Relaxed surfaces of TiAgS2 (P63/mmc)

Miller indices refer to the conventional cell with roughly a = 3.4 Å, c = 15.1 Å. A slab's termination, or an adsorbate's site, needn't be the most stable one. Unless it was free, the lattice is the bulk crystal's, which may come from another functional.

A (10-10) slab (8 Ag, 16 S and 8 Ti atoms), relaxed in PBEsol:
32
Lattice="3.3188 0 0 0 15.3249 0 0 0 25.2388" pbc="T T F"
S 0 9.119 7.346
S 0 13.868 7.346
Ag 0 11.494 7.796
Ti 1.659 7.882 8.506
Ti 1.659 15.105 8.506
S 0 1.412 9.147
S 0 6.25 9.147
Ag 0 3.831 9.679
S 1.659 9.148 10.367
Ag 1.659 11.494 10.386
S 1.659 13.839 10.367
Ti 0 0.015 11.262
Ti 0 7.647 11.262
S 1.659 1.486 12.119
S 1.659 6.177 12.119
Ag 1.659 3.831 12.185
S 0 9.148 13.12
Ag 0 11.494 13.054
S 0 13.839 13.12
Ti 1.659 7.678 13.976
Ti 1.659 15.31 13.976
S 0 1.486 14.872
Ag 0 3.831 14.853
S 0 6.177 14.872
Ag 1.659 11.494 15.559
S 1.659 9.075 16.091
S 1.659 13.913 16.091
Ti 0 0.219 16.733
Ti 0 7.443 16.733
Ag 1.659 3.831 17.442
S 1.659 1.457 17.893
S 1.659 6.206 17.893

A (20-21) slab (16 Ag, 32 S and 16 Ti atoms), relaxed in PBEsol with the first 28 atoms held:
64
Lattice="3.3188 0 0 1.6594 30.7843 0 0 0 27.339" pbc="T T F"
S 1.659 0.824 11.404
Ag 1.659 3.188 11.626
S 1.659 23.889 11.642
Ti 3.319 14.721 11.745
S 1.659 5.553 11.848
Ag 1.659 26.254 11.864
S 1.659 28.619 12.086
Ti 3.319 22.35 12.46
S 1.659 16.082 12.835
S 3.319 8.363 13.073
Ag 1.659 18.446 13.057
Ti 3.319 29.979 13.176
Ag 3.319 10.728 13.295
S 1.659 20.811 13.278
S 3.319 13.093 13.517
Ti 1.659 6.824 13.891
S 3.319 0.555 14.266
Ag 3.319 2.92 14.487
S 3.319 23.621 14.504
Ti 1.659 14.453 14.607
S 3.319 5.285 14.709
Ag 3.319 25.986 14.726
S 3.319 28.351 14.948
Ti 1.659 22.082 15.322
S 3.319 15.813 15.696
S 1.659 8.095 15.935
Ag 3.319 18.178 15.918
Ti 1.659 29.711 16.037
S 3.319 9.235 7.334
S 3.319 13.893 7.635
Ag 3.319 11.523 8.009
Ti 1.659 7.871 8.351
S 3.319 6.2 8.677
S 3.319 24.203 8.704
Ti 1.659 14.866 9.021
S 3.319 29.002 9.155
Ag 3.319 26.56 9.369
Ag 3.319 3.954 9.575
Ti 1.659 22.813 9.676
S 3.319 16.385 9.875
S 3.319 21.149 10.229
S 1.659 8.719 10.432
Ti 1.659 30.121 10.427
Ag 1.659 11.035 10.591
Ag 3.319 18.725 10.614
S 1.659 13.35 10.708
Ti 3.319 7.098 11.091
Ag 1.659 10.532 15.737
S 3.319 20.509 16.035
Ti 3.319 6.467 16.613
S 1.659 12.836 16.553
Ag 1.659 2.839 16.97
S 1.659 0.371 17.155
Ag 1.659 25.698 17.17
Ti 3.319 14.359 17.409
S 1.659 23.273 17.526
S 1.659 5.168 17.706
S 1.659 28.043 17.852
Ti 3.319 21.589 18.018
Ag 1.659 17.899 18.426
S 1.659 15.486 18.673
Ti 3.319 29.558 18.837
S 1.659 20.239 19.043
S 1.659 30.239 20.247

A (0001) slab (4 Ag, 8 S and 4 Ti atoms), relaxed in PBEsol with the first 6 atoms held:
16
Lattice="3.3188 0 0 0 5.7484 0 0 0 27.6497" pbc="T T F"
Ti 0 0 11.181
Ti 1.659 2.874 11.181
S 0 1.916 12.637
S 1.659 4.79 12.637
Ag 0 1.916 15.012
Ag 1.659 4.79 15.012
Ag 1.659 0.67 7.284
Ag 0 4.205 7.299
S 1.659 0.962 9.754
S 0 3.827 9.751
S 0 1.917 17.366
S 1.659 4.791 17.367
Ti 0 0.002 18.848
Ti 1.659 2.876 18.85
S 1.659 0.958 20.252
S 0 3.832 20.251

A (10-11) slab (8 Ag, 16 S and 8 Ti atoms), relaxed in PBEsol with the first 12 atoms held:
32
Lattice="3.3188 0 0 1.6594 15.5921 0 0 0 26.4706" pbc="T T F"
Ag 1.659 2.529 11.084
S 1.659 12.748 11.051
S 1.659 4.864 11.521
Ti 3.319 14.003 12.261
S 3.319 7.549 13
Ag 3.319 9.884 13.438
S 1.659 15.257 13.471
Ti 1.659 5.942 13.673
Ag 3.319 1.999 13.909
S 3.319 12.218 13.876
S 3.319 4.334 14.346
Ti 1.659 13.473 15.086
S 3.319 8.896 7.348
S 3.319 13.51 8.012
Ag 3.319 11.122 8.191
Ti 1.659 7.459 8.257
S 3.319 5.766 8.444
Ag 3.319 3.436 9.094
Ti 1.659 14.361 9.476
S 1.659 8.151 10.399
S 1.659 0.184 10.468
Ag 1.659 10.451 10.726
Ti 3.319 6.47 10.91
Ag 1.659 9.427 15.85
S 1.659 7.001 15.956
S 3.319 14.816 16.322
Ag 1.659 1.683 16.371
Ti 3.319 5.304 16.377
S 1.659 11.673 16.759
S 1.659 3.91 17.341
Ti 3.319 13.094 17.871
S 1.659 13.656 19.331

A (0001) slab (8 Ag, 16 S and 8 Ti atoms), relaxed in PBEsol with the first 12 atoms held:
32
Lattice="3.3188 0 0 0 11.4968 0 0 0 27.6497" pbc="T T F"
Ti 0 0 11.181
Ti 1.659 2.874 11.181
Ti 0 5.748 11.181
Ti 1.659 8.623 11.181
S 0 1.916 12.637
S 1.659 4.79 12.637
S 0 7.665 12.637
S 1.659 10.539 12.637
Ag 0 1.916 15.012
Ag 1.659 4.79 15.012
Ag 0 7.665 15.012
Ag 1.659 10.539 15.012
Ag 1.659 1.236 6.115
Ag 0 3.069 7.248
Ag 1.659 5.242 7.613
Ag 0 0.104 7.949
S 1.659 6.68 9.71
S 0 9.579 9.704
S 1.659 0.984 9.767
S 0 3.821 9.75
S 0 1.917 17.371
S 1.659 4.791 17.373
S 0 7.665 17.374
S 1.659 10.538 17.372
Ti 0 0.002 18.853
Ti 1.659 2.876 18.854
Ti 0 5.749 18.855
Ti 1.659 8.621 18.857
S 1.659 0.956 20.257
S 0 3.831 20.258
S 1.659 6.706 20.26
S 0 9.581 20.258
